Relaxed point defects in Ge2CuBP4 (I-4)

Each is one defect in a periodic cell, named by the atoms that it adds and removes. Nearby atoms may have rearranged, and its site needn't be the most stable one. Unless it was free, the lattice is the bulk crystal's, which may come from another functional.

One interstitial H atom (B6Cu6Ge12HP24, charge +1), loosely relaxed in r2SCAN+rVV10:
49
Lattice="2.5581 -7.6743 -5.1355 2.5581 7.6743 -5.1355 7.6743 -2.5581 5.1355" pbc="T T T"
Ge 5.105 -2.54 -7.768
Ge 5.11 2.561 -7.644
Cu 7.868 -0.306 -7.457
P 3.906 -3.99 -6.451
P 3.92 1.064 -6.358
P 6.227 -1.124 -6.324
B 5.121 -5.019 -5.269
Ge 7.688 -2.557 -5.131
B 5.094 0.008 -5.145
Ge 7.676 2.552 -5.113
P 3.915 -6.125 -4.125
P 6.188 -3.939 -3.949
P 11.287 -3.941 -3.94
P 4.019 -1.164 -3.925
P 9.154 -1.158 -3.918
P 6.187 1.165 -3.919
P 4.034 3.956 -3.941
H 4.958 -6.898 -3.565
Ge 7.659 -5.117 -2.606
Cu 5.112 -2.562 -2.607
Cu 10.222 -2.563 -2.582
Ge 2.537 0.006 -2.606
Ge 7.667 0.001 -2.586
Cu 5.11 2.567 -2.595
P 1.397 -1.498 -1.262
P 6.478 -1.473 -1.251
P 3.717 1.485 -1.267
P 8.853 -8.762 -1.25
P 6.534 -6.575 -1.193
P 3.766 -3.639 -1.226
P 8.828 -3.642 -1.246
P 8.845 1.476 -1.241
P 6.486 3.639 -1.245
Ge 10.196 5.053 -0.079
B 7.702 -7.69 -0.004
Ge 10.226 -5.102 -0.023
B 2.559 -2.574 -0.045
B 7.657 -2.558 -0.044
Ge 5.11 0.016 -0.028
Ge 10.217 0.006 -0.007
B 7.665 2.562 -0.048
P 8.795 -6.532 1.215
P 6.61 -3.737 1.209
P 3.669 -1.433 1.176
P 8.734 -1.394 1.191
P 6.577 1.402 1.188
Cu 7.69 -5.147 2.537
Ge 5.129 -2.582 2.549
Cu 7.645 -0.004 2.514

One interstitial H atom (B6Cu6Ge12HP24, charge -1), loosely relaxed in r2SCAN+rVV10:
49
Lattice="2.5581 -7.6743 -5.1355 2.5581 7.6743 -5.1355 7.6743 -2.5581 5.1355" pbc="T T T"
Ge 5.128 -2.564 -7.715
Cu 7.678 -0.026 -7.718
P 3.975 -4.08 -6.36
P 6.31 -1.103 -6.351
P 3.962 1.075 -6.355
B 5.156 -5.134 -5.169
B 5.134 -0.019 -5.159
B 5.103 5.081 -5.168
Ge 7.698 -2.573 -5.114
Ge 2.558 2.539 -5.123
Ge 7.675 2.54 -5.131
P 4.073 -6.28 -3.934
P 6.213 -3.977 -3.926
P 11.349 -3.905 -3.911
P 4.058 -1.186 -3.935
P 9.156 -1.143 -3.912
P 6.194 1.151 -3.907
P 4.042 3.937 -3.924
H 10.177 -5.168 -2.78
Ge 2.572 -5.132 -2.595
Ge 7.667 -5.105 -2.554
Cu 5.13 -2.582 -2.588
Cu 10.23 -2.525 -2.569
Ge 2.587 -0.01 -2.592
Cu 5.111 2.54 -2.566
Ge 7.645 5.099 -2.594
Ge 7.662 -0.013 -2.549
P 1.406 -1.488 -1.252
P 8.827 -8.787 -1.224
P 6.497 -6.609 -1.232
P 3.737 -3.657 -1.234
P 8.836 -3.62 -1.212
P 6.489 -1.494 -1.212
P 3.743 1.437 -1.213
P 8.868 1.477 -1.23
P 6.51 3.614 -1.223
B 7.676 -7.683 -0.027
Ge 10.245 -5.128 -0.033
B 7.665 -2.566 -0.026
Ge 0.047 0.009 -0.007
B 7.737 2.599 -0.036
Ge 5.18 0.037 0.129
P 8.765 -6.522 1.201
P 6.593 -3.729 1.214
P 3.614 -1.428 1.184
P 8.75 -1.436 1.215
P 6.85 1.587 1.454
Cu 7.69 -5.126 2.541
Cu 7.709 -0.12 2.597
